Relaxed point defects in TiSn9O20 (C2/m)

Each is one defect in a periodic cell, named by the atoms that it adds and removes. Nearby atoms may have rearranged, and its site needn't be the most stable one. Unless it was free, the lattice is the bulk crystal's, which may come from another functional.

O in place of one Sn atom (O61Sn26Ti3, charge -4), loosely relaxed in r2SCAN:
90
Lattice="0.3188 -6.7054 -7.4182 -6.8705 3.3527 -7.4155 7.5081 3.3527 -7.421" pbc="T T T"
O 1.73 -0.082 -20.399
O -0.632 -1.284 -19.258
Sn 0.84 -0.002 -18.559
O 2.228 -1.31 -17.829
O 2.226 1.298 -17.814
O 0.227 3.329 -17.384
Sn 3.71 -0.011 -17.007
O 5.02 -1.414 -16.666
O -0.12 0 -16.706
O -2.166 -2.061 -16.324
Sn -2.162 0.004 -16.34
Sn -0.733 3.369 -15.567
O 2.482 -0.041 -15.299
O 0.625 -2 -14.863
Ti 0.64 -0.026 -14.892
O 0.643 1.99 -14.852
O 0.629 4.674 -14.816
O -1.322 0.008 -14.453
O 5.876 -3.4 -14.434
Sn 2.008 -3.425 -14.129
O 5.085 -0.636 -14.097
Sn 2.031 3.375 -14.126
O -1.734 3.339 -13.774
O -1.718 -3.354 -13.747
Sn -3.756 -3.357 -13.381
O -3.742 -1.293 -13.426
Sn 3.333 -0.033 -13.367
O -3.744 1.312 -13.417
O 3.446 2.016 -13.438
O 3.296 -2.107 -13.284
O 1.324 0.011 -13.008
Sn 4.862 -3.295 -12.663
Sn -2.346 0.01 -12.663
O 1.055 -3.408 -12.343
O 1.08 3.352 -12.301
O 6.276 -2.034 -11.851
O -0.954 -1.285 -11.886
Sn 6.31 0.024 -11.859
O -0.94 1.323 -11.877
Sn -0.937 3.371 -11.875
Sn -0.965 -3.358 -11.753
O -2.991 -3.271 -11.502
O 4.264 0.026 -11.501
O -2.949 3.338 -11.467
Sn 0.451 -0.01 -11.129
O 3.886 3.174 -10.864
O 3.915 -3.33 -10.822
O -3.258 0.069 -10.831
O 1.949 -1.261 -10.471
O 1.877 1.315 -10.462
O -5.281 2.048 -10.462
Sn 1.861 -3.328 -10.416
Sn -5.255 -0.012 -10.398
Sn 1.904 3.365 -10.4
O -0.063 -3.296 -9.993
O -0.128 3.374 -9.98
Sn 3.303 0.056 -9.664
Sn -3.897 3.31 -9.633
O -0.417 0.04 -9.288
O -2.608 -1.985 -8.885
O 4.711 -1.283 -8.919
Sn -2.448 -0.058 -8.89
O 4.749 1.323 -8.931
O -2.467 2.022 -8.905
Sn 4.761 3.388 -8.948
O 2.703 -3.349 -8.523
O -4.51 0.103 -8.501
O 2.697 3.316 -8.503
Sn -1.078 3.332 -8.135
O 2.33 0.148 -7.873
O -4.887 3.257 -7.85
Ti 0.333 -0.081 -7.454
O 0.323 2.015 -7.487
Ti 0.309 -6.597 -7.431
O 0.469 -4.848 -7.354
O 0.592 -1.809 -7.419
O -1.594 0.042 -6.992
Sn 1.641 -3.359 -6.751
O -1.504 -2.879 -6.357
Sn 3.092 -0.001 -5.964
O -4.036 1.276 -5.926
O 3.169 2.039 -5.948
O 1.078 0.107 -5.569
Sn -2.619 -0.062 -5.227
O 0.834 -3.363 -4.861
O -1.29 1.296 -4.429
O -1.216 -1.269 -4.328
Sn 0.184 0.067 -3.704
O 1.635 1.309 -2.99
O -0.686 -0.044 -1.84

O in place of one Sn atom (O61Sn26Ti3, charge -1, atomic moments summing to 0.9 μB), loosely relaxed in r2SCAN:
90
Lattice="0.3188 -6.7054 -7.4182 -6.8705 3.3527 -7.4155 7.5081 3.3527 -7.421" pbc="T T T"
O 1.518 -0.02 -20.435
O -0.651 -1.314 -19.2
Sn 0.816 0.003 -18.563
O 2.207 -1.306 -17.8
O 2.192 1.311 -17.774
O 0.211 3.367 -17.374
Sn 3.605 0.006 -17.033
O -0.092 -0.011 -16.676
O -2.152 -2.057 -16.282
Sn -2.142 0.002 -16.32
O 5.006 -1.291 -16.225
Sn -0.768 3.381 -15.579
O 2.564 0.013 -15.243
Ti 0.609 0.026 -14.85
O 0.624 2.003 -14.85
O 0.561 -2.02 -14.803
O 0.63 4.68 -14.842
Ti -6.424 -3.331 -14.737
O 5.867 -3.366 -14.403
O -1.276 0.048 -14.429
Sn 2.001 3.368 -14.16
Sn 1.999 -3.344 -14.097
O -1.747 3.384 -13.779
O -1.84 -3.685 -13.734
O 5.435 0.04 -13.73
O -3.243 -3.869 -13.61
O -3.68 -1.271 -13.401
Sn 3.404 0.02 -13.358
O -3.751 1.357 -13.36
O 3.45 2.148 -13.367
O 3.415 -2.038 -13.344
O 1.373 0.035 -13.009
Sn 4.873 -3.357 -12.642
Sn -2.355 -0.026 -12.638
O 1.017 -3.346 -12.282
O 1.127 3.403 -12.318
O -0.916 -1.316 -11.888
O -0.948 1.31 -11.865
Sn -0.921 3.362 -11.906
O 6.204 -2.044 -11.779
Sn 6.254 -0.022 -11.842
Sn -0.986 -3.354 -11.731
O 4.218 0.055 -11.463
O -2.933 3.37 -11.454
O -2.895 -3.34 -11.313
Sn 0.467 0.01 -11.142
O 3.92 -3.354 -10.811
O -3.249 -0.008 -10.772
O 3.943 3.383 -10.806
O -5.245 2.033 -10.49
Sn 1.907 -3.344 -10.412
O 1.9 -1.292 -10.446
Sn -5.273 -0.009 -10.415
O 1.896 1.321 -10.444
Sn 1.933 3.367 -10.404
O -0.091 3.33 -10.018
O -0.091 -3.33 -9.901
Sn 3.268 0.009 -9.637
Sn -3.895 3.356 -9.645
O -0.402 -0.005 -9.258
O 4.7 -1.295 -8.911
Sn -2.437 -0.007 -8.888
O 4.675 1.312 -8.904
O -2.471 2.04 -8.91
Sn 4.757 3.371 -8.86
O -2.489 -2.037 -8.805
O 2.701 -3.323 -8.522
O -4.481 0.036 -8.487
O 2.688 3.356 -8.488
Sn -1.043 3.329 -8.238
Sn -1.062 -3.352 -8.094
O -5.045 3.332 -8.01
O 2.245 0.028 -7.85
O 0.312 -4.677 -7.399
O 0.352 -2.001 -7.38
Ti 0.344 -0.052 -7.392
O 0.29 2.019 -7.418
O -1.591 -0.013 -6.984
Sn 1.767 -3.428 -6.673
O -3.862 1.412 -6.04
Sn 3.083 0.016 -5.926
O 3.092 2.057 -5.932
O 1.03 0.028 -5.58
Sn -2.556 -0.039 -5.17
O 0.752 -3.379 -4.868
O -1.214 -1.333 -4.406
O -1.23 1.299 -4.393
Sn 0.171 -0.006 -3.65
O 1.612 1.32 -3.058
O -0.755 -0.003 -1.841

O in place of one Sn atom (O61Sn26Ti3, charge -3, atomic moments summing to 0.9 μB), loosely relaxed in r2SCAN:
90
Lattice="0.3188 -6.7054 -7.4182 -6.8705 3.3527 -7.4155 7.5081 3.3527 -7.421" pbc="T T T"
O 1.733 -0.086 -20.399
O -0.627 -1.291 -19.245
Sn 0.841 -0.006 -18.565
O 2.233 -1.302 -17.812
O 2.224 1.306 -17.831
O 0.235 3.331 -17.371
Sn 3.689 0.022 -17.013
O -0.12 0.01 -16.714
O 4.968 -1.371 -16.408
O -2.163 -2.06 -16.318
Sn -2.164 -0.001 -16.348
Sn -0.739 3.368 -15.561
O 2.484 -0.016 -15.288
O 0.629 -1.994 -14.872
Ti 0.613 -0.019 -14.899
O 0.637 1.99 -14.847
O 0.628 4.675 -14.823
O -1.326 0.013 -14.457
O 5.882 -3.413 -14.424
O 5.133 -0.607 -14.205
Sn 2.014 -3.407 -14.135
Sn 2.027 3.375 -14.129
O -1.74 3.345 -13.773
O -1.717 -3.357 -13.745
Sn -3.754 -3.363 -13.372
O -3.742 -1.3 -13.407
Sn 3.291 -0.021 -13.379
O -3.748 1.308 -13.409
O 3.45 2.013 -13.422
O 3.361 -2.077 -13.33
O 1.301 0.001 -13.011
Sn 4.865 -3.333 -12.652
Sn -2.344 0.012 -12.66
O 1.078 -3.379 -12.346
O 1.085 3.357 -12.3
O 6.275 -2.031 -11.884
O -0.96 -1.284 -11.882
O -0.94 1.321 -11.875
Sn -0.936 3.364 -11.872
Sn -0.943 -3.351 -11.779
Sn 6.326 0.014 -11.827
O 4.282 0.005 -11.56
O -2.974 -3.34 -11.479
O -2.951 3.348 -11.468
Sn 0.451 -0.009 -11.125
O 3.907 -3.337 -10.827
O -3.258 0.064 -10.829
O 3.913 3.271 -10.841
O 1.954 -1.267 -10.488
O 1.912 1.314 -10.495
O -5.283 2.048 -10.459
Sn 1.853 -3.337 -10.406
Sn -5.248 -0.004 -10.395
Sn 1.908 3.367 -10.401
O -0.075 -3.307 -10.001
O -0.12 3.365 -9.981
Sn 3.303 0.036 -9.674
Sn -3.895 3.316 -9.631
O -0.406 0.041 -9.282
O 4.747 1.31 -8.963
O -2.602 -1.982 -8.879
O 4.722 -1.288 -8.945
Sn -2.442 -0.05 -8.892
O -2.465 2.024 -8.909
Sn 4.753 3.374 -8.922
O 2.703 -3.338 -8.521
O -4.506 0.092 -8.499
O 2.695 3.291 -8.506
Sn -1.072 3.326 -8.137
O 2.324 0.113 -7.879
O -4.887 3.26 -7.846
O 0.327 2.017 -7.473
Ti 0.323 -6.6 -7.435
O 0.545 -1.831 -7.385
Ti 0.336 -0.086 -7.447
O 0.462 -4.845 -7.347
O -1.593 0.045 -6.991
Sn 1.651 -3.361 -6.751
O -1.558 -2.886 -6.399
Sn 3.088 -0.002 -5.964
O 3.161 2.044 -5.958
O -4.039 1.274 -5.935
O 1.078 0.105 -5.566
Sn -2.619 -0.039 -5.229
O 0.816 -3.363 -4.862
O -1.22 -1.296 -4.381
O -1.284 1.293 -4.413
Sn 0.18 0.053 -3.707
O 1.624 1.303 -2.983
O -0.709 -0.041 -1.849

O in place of one Sn atom (O61Sn26Ti3, charge +1, atomic moments summing to 0.8 μB), loosely relaxed in r2SCAN:
90
Lattice="0.3188 -6.7054 -7.4182 -6.8705 3.3527 -7.4155 7.5081 3.3527 -7.421" pbc="T T T"
O 1.465 0.067 -20.434
O -0.627 -1.293 -19.233
Sn 0.769 -0.001 -18.471
O 2.206 -1.312 -17.835
O 2.238 1.299 -17.842
O 0.198 3.329 -17.393
Sn 3.522 -0.02 -16.972
O -0.099 0.009 -16.631
O 4.999 -1.283 -16.366
O -2.152 -2.039 -16.332
Sn -2.143 0.001 -16.333
Sn -0.769 3.365 -15.572
O 2.544 0.04 -15.208
Ti -6.447 -3.318 -14.903
O 0.644 -1.986 -14.841
Ti 0.585 -0.011 -14.775
O 0.6 1.987 -14.831
O 0.636 4.693 -14.849
O 5.881 -3.332 -14.436
O -1.328 -0.021 -14.398
Sn 2.051 -3.335 -14.136
Sn 1.965 3.337 -14.134
O -1.618 -3.289 -13.784
O 5.432 0.059 -13.788
O -1.737 3.35 -13.761
O 3.453 -2.023 -13.379
O -3.751 1.317 -13.38
O 3.441 2.146 -13.369
O -3.782 -1.318 -13.304
Sn 3.405 0.024 -13.336
O 1.361 0.016 -12.973
O -3.601 -3.891 -12.84
Sn 4.876 -3.349 -12.667
Sn -2.321 0.052 -12.603
O 1.126 -3.327 -12.312
O 1.094 3.384 -12.301
Sn -0.869 -3.355 -11.936
Sn 6.268 -0.017 -11.89
Sn -0.935 3.371 -11.867
O 6.257 -2.05 -11.841
O -0.986 -1.31 -11.808
O -0.925 1.318 -11.827
O -2.998 -3.648 -11.59
O 4.244 0.033 -11.465
O -2.948 3.349 -11.462
Sn 0.465 -0.016 -11.098
O 3.931 -3.33 -10.82
O -3.292 -0.009 -10.803
O 3.943 3.318 -10.798
Sn 1.914 -3.355 -10.409
O 1.901 -1.311 -10.414
Sn -5.301 0.01 -10.381
O 1.897 1.296 -10.427
O -5.259 2.043 -10.449
Sn 1.92 3.335 -10.409
O -0.127 -3.351 -10.013
O -0.1 3.356 -9.984
Sn 3.282 -0.003 -9.636
Sn -3.886 3.36 -9.632
O -0.429 0.006 -9.243
O -2.512 -2.057 -8.986
O 4.694 -1.31 -8.891
Sn -2.459 0.005 -8.895
O 4.682 1.297 -8.887
O -2.486 2.047 -8.896
Sn 4.746 3.35 -8.885
O 2.702 -3.376 -8.49
O -4.491 0.033 -8.461
O 2.703 3.384 -8.514
Sn -1.088 -3.342 -8.187
Sn -1.058 3.352 -8.184
O -5.066 3.366 -7.975
O 2.244 -0.006 -7.848
O 0.302 -4.652 -7.448
O 0.288 -1.974 -7.446
Ti 0.337 0.03 -7.414
O 0.348 2.012 -7.448
O -1.641 0.016 -6.991
Sn 1.676 -3.306 -6.725
O 3.13 2.055 -5.97
Sn 3.098 0.015 -5.942
O -4.03 1.426 -5.687
O 1.051 0.005 -5.596
Sn -2.561 -0.058 -5.163
O 0.791 -3.385 -4.883
O -1.193 -1.338 -4.416
O -1.22 1.301 -4.435
Sn 0.193 0.005 -3.694
O 1.618 1.316 -3.046
O -0.756 0.007 -1.876

Ti in place of one O atom (O59Sn27Ti4, charge +2), loosely relaxed in r2SCAN:
90
Lattice="0.3188 -6.7054 -7.4182 -6.8705 3.3527 -7.4155 7.5081 3.3527 -7.421" pbc="T T T"
O 1.666 -0.044 -20.401
O -0.659 -1.311 -19.215
Sn 0.773 -0.018 -18.519
O 2.191 1.299 -17.854
O 2.184 -1.309 -17.774
O 0.18 3.311 -17.376
Sn 3.553 0.005 -16.999
O -2.31 -1.907 -16.55
O -0.141 -0.051 -16.647
Sn -2.199 0.116 -16.345
O 4.94 -1.331 -16.228
Sn -0.73 -2.719 -15.638
Sn -0.755 3.408 -15.556
O 2.591 0.167 -15.232
O 0.927 -1.85 -14.883
O 0.681 4.724 -14.876
Ti 0.677 0.118 -14.802
O 0.61 2.049 -14.802
O 5.912 -3.394 -14.393
O -1.295 -0.102 -14.446
Sn 2.029 -3.371 -14.071
Sn 2.061 3.392 -14.127
O 5.458 0.045 -13.757
O -1.739 3.389 -13.751
O 3.488 -2.065 -13.424
O -3.698 -1.306 -13.378
Sn 3.419 -0.04 -13.361
O -3.718 1.297 -13.437
Sn -3.841 -3.325 -13.255
O 3.376 2.023 -13.327
O 1.374 0.017 -12.986
Sn 4.858 -3.367 -12.613
Sn -2.31 0.052 -12.644
O 1.055 -3.291 -12.289
O 1.122 3.437 -12.296
Sn -1.016 -3.274 -11.858
Sn 6.262 -0.051 -11.862
O -0.905 1.331 -11.861
Sn -0.919 3.367 -11.869
O 6.245 -2.068 -11.837
O -0.977 -1.246 -11.784
O 4.233 0.028 -11.47
O -3.024 -3.37 -11.378
O -2.941 3.227 -11.41
Sn 0.487 0.022 -11.123
O 3.87 -3.208 -10.828
O -3.299 0.043 -10.833
O 3.895 3.395 -10.739
Sn 1.864 -3.359 -10.406
O 1.864 -1.29 -10.379
Sn -5.323 -0.014 -10.39
O 1.892 1.327 -10.424
O -5.327 2.029 -10.36
Sn 1.87 3.363 -10.359
O -0.174 -3.441 -9.998
O -0.142 3.382 -9.952
Sn 3.283 0.024 -9.662
Sn -3.921 3.296 -9.601
O -0.409 0.001 -9.227
Sn -2.47 -0.086 -8.981
O -2.456 -2.091 -8.92
O 4.684 -1.239 -8.856
O 4.698 1.322 -8.903
Sn 4.696 3.347 -8.831
O -2.548 1.951 -8.62
O 2.648 -3.316 -8.505
O -4.499 -0.089 -8.504
O 2.651 3.231 -8.458
Sn -1.093 -3.425 -8.152
O 2.27 0.012 -7.841
O -4.93 3.374 -7.805
O 0.312 -2.058 -7.453
Ti 0.447 -0.177 -7.485
O 0.316 -4.723 -7.404
O 0.229 1.871 -7.163
O -1.667 -0.045 -6.993
Ti -1.599 1.909 -6.796
Sn 1.719 -3.39 -6.69
O -3.821 1.319 -6.047
Sn 3.109 -0.016 -5.886
O 3.103 2.023 -5.891
O 1.074 -0.143 -5.583
Sn -2.706 -0.217 -5.081
O 0.767 -3.356 -4.883
O -1.268 1.261 -4.708
O -1.24 -1.357 -4.342
Sn 0.17 0.003 -3.734
O 1.59 1.289 -3.044
O -0.763 0.062 -1.859
Ti 0.002 0.002 -0.035

Ti in place of one O atom (O59Sn27Ti4, charge +4), loosely relaxed in r2SCAN:
90
Lattice="0.3188 -6.7054 -7.4182 -6.8705 3.3527 -7.4155 7.5081 3.3527 -7.421" pbc="T T T"
O 1.73 -0.04 -20.415
O -0.627 -1.322 -19.214
Sn 0.802 -0.004 -18.54
O 2.185 -1.319 -17.795
O 2.212 1.314 -17.834
O 0.198 3.337 -17.387
Sn 3.555 -0.017 -17.016
O -0.125 -0.094 -16.653
O -2.295 -1.966 -16.3
Sn -2.173 0.103 -16.319
O 4.928 -1.341 -16.216
Sn -0.647 -2.897 -15.799
Sn -0.759 3.411 -15.583
O 2.549 0.046 -15.25
O 0.666 4.722 -14.874
O 0.702 -1.923 -14.77
Ti 0.644 0.151 -14.813
O 0.635 2.06 -14.84
O 5.917 -3.399 -14.366
O -1.295 0.028 -14.431
Sn 2.071 3.411 -14.161
Sn 2.012 -3.326 -14.038
O 5.457 0.056 -13.755
O -1.769 3.38 -13.788
O 3.481 -2.074 -13.373
O -3.67 -1.288 -13.352
Sn 3.41 -0.06 -13.38
O -3.766 1.329 -13.401
O 3.338 1.987 -13.382
Sn -3.76 -3.319 -13.32
O 1.366 -0.016 -13.008
Sn -2.308 0.101 -12.653
Sn 4.86 -3.395 -12.589
O 1.03 -3.309 -12.257
O 1.154 3.436 -12.327
Sn -0.889 3.371 -11.964
Sn 6.267 -0.065 -11.863
O -0.892 1.347 -11.863
Sn -1 -3.229 -11.786
O 6.242 -2.079 -11.829
O -0.99 -1.222 -11.77
O 4.238 0.087 -11.489
O -2.993 -3.387 -11.402
O -2.911 3.293 -11.39
Sn 0.503 0.037 -11.145
O 3.891 -3.306 -10.793
O -3.275 0.117 -10.833
O 3.912 3.406 -10.702
Sn 1.879 -3.35 -10.378
O 1.861 -1.288 -10.369
Sn -5.307 0.007 -10.408
O 1.91 1.329 -10.438
O -5.301 2.054 -10.418
Sn 1.905 3.362 -10.394
O -0.161 -3.451 -9.957
O -0.107 3.293 -10.046
Sn 3.294 0.024 -9.675
Sn -3.942 3.341 -9.612
O -0.417 0.04 -9.214
Sn -2.447 -0.108 -9.02
O -2.457 -2.107 -8.929
O 4.7 -1.243 -8.908
O 4.683 1.329 -8.901
Sn 4.687 3.343 -8.781
O 2.671 -3.335 -8.487
O -4.44 0.02 -8.523
O -2.404 2.103 -8.504
O 2.605 3.275 -8.445
Sn -1.105 -3.461 -8.133
O 2.258 0.034 -7.85
O -4.932 3.344 -7.83
O 0.338 -2.077 -7.476
Ti 0.477 -0.265 -7.517
O 0.318 -4.73 -7.385
O -0.004 2.14 -7.249
O -1.694 -0.145 -6.968
Sn 1.738 -3.424 -6.677
Ti -1.693 1.686 -6.674
O -3.785 1.259 -6.038
Sn 3.084 0.006 -5.868
O 3.077 2.036 -5.901
O 1.008 -0.01 -5.633
Sn -2.774 -0.342 -5.023
O 0.766 -3.355 -4.89
O -1.313 1.303 -4.772
O -1.213 -1.346 -4.358
Sn 0.159 0.014 -3.717
O 1.582 1.306 -3.054
O -0.772 0.074 -1.858
Ti 0.003 -0.003 -0.006

Ti in place of one O atom (O59Sn27Ti4, charge +6), loosely relaxed in r2SCAN:
90
Lattice="0.3188 -6.7054 -7.4182 -6.8705 3.3527 -7.4155 7.5081 3.3527 -7.421" pbc="T T T"
O -0.482 -1.239 -19.401
Sn 0.697 0.093 -18.238
O 2.27 1.3 -17.952
O 2.163 -1.258 -17.892
O 0.242 3.182 -17.454
Sn 3.618 -0.029 -17.07
O -0.242 0.064 -16.531
O -2.158 -2.115 -16.303
O 5.041 -1.273 -16.259
Sn -2.264 -0.102 -16.113
Sn -0.72 3.022 -15.745
O 2.555 0.035 -15.27
O 0.671 4.594 -14.958
O 0.708 -2.012 -14.858
O 0.634 1.93 -14.77
Ti 0.672 -0.102 -14.713
O 5.746 -3.394 -14.369
O -1.307 -0.138 -14.314
Sn 2.078 -3.381 -14.132
Sn 2.066 3.265 -14.137
Ti -0.596 5.176 -13.855
O -1.592 3.556 -13.767
O -1.621 -3.302 -13.727
O 5.423 0.038 -13.746
Sn -3.589 -3.325 -13.436
O 3.377 -1.983 -13.357
O -3.578 1.35 -13.429
O -3.844 -1.311 -13.283
Sn 3.409 0.048 -13.344
O 3.449 2.073 -13.295
O 1.375 -0.031 -12.957
Sn -2.313 -0.113 -12.55
Sn 4.739 -3.125 -12.483
O 1.005 3.497 -12.357
O 1.115 -3.347 -12.268
O 6.36 -2.049 -11.916
Sn 6.26 0.038 -11.895
O -0.91 1.215 -11.852
Sn -0.886 -3.409 -11.775
O -0.924 -1.379 -11.674
Sn -0.919 3.17 -11.712
O -2.932 -3.413 -11.48
O -2.901 3.375 -11.501
O 4.26 -0.111 -11.43
Sn 0.508 -0.033 -11.08
O -3.254 0.088 -10.776
O 3.933 3.439 -10.819
O 3.954 -3.376 -10.669
O 1.928 1.347 -10.498
Sn 1.946 -3.261 -10.439
Sn -5.248 -0.004 -10.394
O -5.293 2.052 -10.355
Sn 1.93 3.389 -10.427
O 1.919 -1.274 -10.309
O -0.075 3.388 -9.927
O -0.004 -3.642 -9.808
Sn -3.795 3.239 -9.684
Sn 3.306 0.102 -9.619
O -0.395 0.053 -9.233
O -2.486 -2.025 -8.969
Sn -2.443 -0.004 -8.876
O 4.863 1.279 -8.853
Sn 4.765 3.389 -8.949
O 4.528 -1.393 -8.768
O -2.431 2.03 -8.844
Ti 0.938 -5.513 -8.568
O -4.483 -0.037 -8.495
O 2.742 3.322 -8.52
O 2.523 -3.643 -8.447
Sn -1.126 -3.21 -8.091
Sn -1.018 3.353 -8.11
O 2.291 0.114 -7.84
O -4.92 3.469 -7.821
Ti 0.326 0.071 -7.461
O 0.338 -1.926 -7.45
O 0.346 2.012 -7.385
O 0.251 -4.575 -7.203
O -1.606 -0.003 -6.985
Sn 1.722 -3.146 -6.593
Sn 3.132 0.056 -5.98
O -4.127 1.366 -5.983
O 3.181 2.1 -5.842
O 1.132 -0.037 -5.608
Sn -2.643 0.065 -5.218
O 0.772 -3.175 -4.836
O -1.186 1.284 -4.468
O -1.328 -1.303 -4.368
Sn 0.192 -0.099 -3.849
O 1.583 1.273 -2.896
O -0.691 0.155 -1.907

Ti in place of one O atom (O59Sn27Ti4, charge +3, atomic moments summing to 0.9 μB), loosely relaxed in r2SCAN:
90
Lattice="0.3188 -6.7054 -7.4182 -6.8705 3.3527 -7.4155 7.5081 3.3527 -7.421" pbc="T T T"
O 1.638 -0.046 -20.404
O -0.66 -1.313 -19.202
Sn 0.768 -0.013 -18.513
O 2.215 1.296 -17.874
O 2.197 -1.307 -17.8
O 0.185 3.307 -17.377
Sn 3.567 -0.005 -17.029
O -0.134 -0.071 -16.639
O -2.315 -1.927 -16.473
Sn -2.19 0.116 -16.33
O 4.943 -1.329 -16.244
Sn -0.728 -2.747 -15.634
Sn -0.759 3.412 -15.559
O 2.582 0.126 -15.25
O 0.675 4.726 -14.88
O 0.873 -1.886 -14.844
Ti 0.68 0.138 -14.798
O 0.615 2.05 -14.808
O 5.906 -3.392 -14.392
O -1.291 -0.09 -14.438
Sn 2.034 -3.371 -14.061
Sn 2.057 3.405 -14.132
O 5.458 0.056 -13.76
O -1.741 3.387 -13.75
O 3.487 -2.066 -13.412
O -3.691 -1.314 -13.373
Sn 3.42 -0.041 -13.371
O -3.726 1.299 -13.428
Sn -3.888 -3.322 -13.273
O 3.364 2.026 -13.344
O 1.376 0.011 -12.993
Sn 4.86 -3.369 -12.603
Sn -2.307 0.058 -12.645
O 1.06 -3.307 -12.275
O 1.121 3.437 -12.293
Sn 6.262 -0.047 -11.86
O -0.9 1.331 -11.856
Sn -0.918 3.368 -11.872
Sn -0.972 -3.265 -11.823
O 6.24 -2.065 -11.83
O -0.973 -1.251 -11.787
O 4.233 0.048 -11.479
O -2.983 -3.376 -11.442
O -2.937 3.236 -11.399
Sn 0.494 0.025 -11.126
O 3.883 -3.234 -10.811
O -3.292 0.058 -10.835
O 3.887 3.405 -10.735
Sn 1.882 -3.361 -10.389
O 1.865 -1.291 -10.375
Sn -5.319 -0.011 -10.393
O 1.894 1.329 -10.423
O -5.327 2.032 -10.37
Sn 1.863 3.364 -10.356
O -0.155 -3.449 -9.976
O -0.151 3.377 -9.936
Sn 3.289 0.024 -9.669
Sn -3.929 3.296 -9.599
O -0.41 0.006 -9.223
O -2.452 -2.099 -8.952
Sn -2.465 -0.09 -8.991
O 4.687 -1.238 -8.861
O 4.696 1.326 -8.908
Sn 4.685 3.348 -8.827
O -2.498 1.987 -8.602
O 2.659 -3.324 -8.492
O -4.484 -0.06 -8.507
O 2.642 3.244 -8.455
Sn -1.097 -3.428 -8.146
O 2.272 0.019 -7.843
O -4.939 3.366 -7.807
O 0.323 -2.06 -7.462
Ti 0.466 -0.204 -7.5
O 0.313 -4.723 -7.399
O 0.177 1.934 -7.209
O -1.685 -0.092 -6.987
Ti -1.614 1.822 -6.773
Sn 1.723 -3.399 -6.685
O -3.805 1.337 -6.055
Sn 3.109 -0.014 -5.879
O 3.102 2.024 -5.887
O 1.06 -0.098 -5.601
Sn -2.726 -0.234 -5.066
O 0.766 -3.348 -4.885
O -1.279 1.294 -4.74
O -1.236 -1.342 -4.342
Sn 0.173 0.009 -3.735
O 1.592 1.29 -3.04
O -0.772 0.072 -1.867
Ti -0.024 0.006 -0.045

Ti in place of one O atom (O59Sn27Ti4, charge +1, atomic moments summing to 0.8 μB), loosely relaxed in r2SCAN:
90
Lattice="0.3188 -6.7054 -7.4182 -6.8705 3.3527 -7.4155 7.5081 3.3527 -7.421" pbc="T T T"
O 1.74 -0.042 -20.414
O -0.638 -1.307 -19.227
Sn 0.806 -0.018 -18.546
O 2.192 -1.312 -17.769
O 2.196 1.303 -17.846
O 0.183 3.302 -17.369
Sn 3.571 0.007 -17.011
O -0.126 -0.024 -16.664
O -2.293 -1.91 -16.564
Sn -2.184 0.111 -16.349
O 4.948 -1.326 -16.222
Sn -0.726 -2.735 -15.617
Sn -0.751 3.407 -15.55
O 2.598 0.159 -15.24
O 0.942 -1.853 -14.906
O 0.679 4.715 -14.856
Ti -6.52 -3.345 -14.843
Ti 0.691 0.102 -14.823
O 0.607 2.039 -14.794
O 5.905 -3.4 -14.396
O -1.29 -0.114 -14.45
Sn 2.01 -3.406 -14.081
Sn 2.058 3.369 -14.115
O -1.74 3.398 -13.75
O 5.453 0.031 -13.748
O 3.477 -2.083 -13.433
O -3.733 -1.256 -13.357
Sn 3.415 -0.067 -13.357
O -3.714 1.318 -13.44
Sn -3.736 -3.3 -13.328
O 3.363 1.976 -13.311
O 1.366 -0.004 -12.991
Sn 4.863 -3.368 -12.623
Sn -2.316 0.054 -12.645
O 1.084 -3.271 -12.277
O 1.115 3.42 -12.284
Sn -0.99 -3.274 -11.857
O 6.267 -2.077 -11.858
Sn 6.261 -0.06 -11.855
O -0.905 1.334 -11.873
Sn -0.919 3.369 -11.867
O -0.98 -1.242 -11.783
O 4.232 -0.011 -11.458
O -3.001 -3.351 -11.367
O -2.938 3.24 -11.424
Sn 0.484 0.021 -11.125
O 3.887 -3.208 -10.831
O -3.292 0.053 -10.825
O 3.897 3.371 -10.736
Sn 1.877 -3.354 -10.401
O 1.864 -1.287 -10.371
Sn -5.316 -0.012 -10.389
O 1.893 1.324 -10.429
O -5.328 2.029 -10.384
Sn 1.874 3.361 -10.354
O -0.158 -3.432 -9.988
O -0.142 3.385 -9.948
Sn 3.278 0.023 -9.648
Sn -3.926 3.305 -9.628
O -0.418 0.016 -9.239
Sn -2.471 -0.074 -8.963
O -2.458 -2.081 -8.898
O 4.701 1.316 -8.905
O 4.68 -1.244 -8.839
Sn 4.711 3.348 -8.835
O -2.591 1.963 -8.647
O 2.659 -3.322 -8.504
O -4.506 -0.095 -8.5
O 2.661 3.227 -8.459
Sn -1.088 -3.409 -8.144
O -4.986 3.399 -7.879
O 2.252 0.035 -7.84
Ti 0.405 -0.102 -7.465
O 0.307 -4.709 -7.385
O 0.308 -2.033 -7.45
O 0.209 1.878 -7.176
O -1.663 -0.061 -6.985
Ti -1.751 1.94 -6.757
Sn 1.707 -3.356 -6.689
O -3.863 1.226 -6.02
Sn 3.1 -0.01 -5.896
O 3.105 2.02 -5.886
O 1.067 -0.129 -5.575
Sn -2.709 -0.246 -5.088
O 0.762 -3.348 -4.875
O -1.298 1.242 -4.663
O -1.244 -1.374 -4.335
Sn 0.155 0.006 -3.727
O 1.593 1.299 -3.07
O -0.76 0.058 -1.858
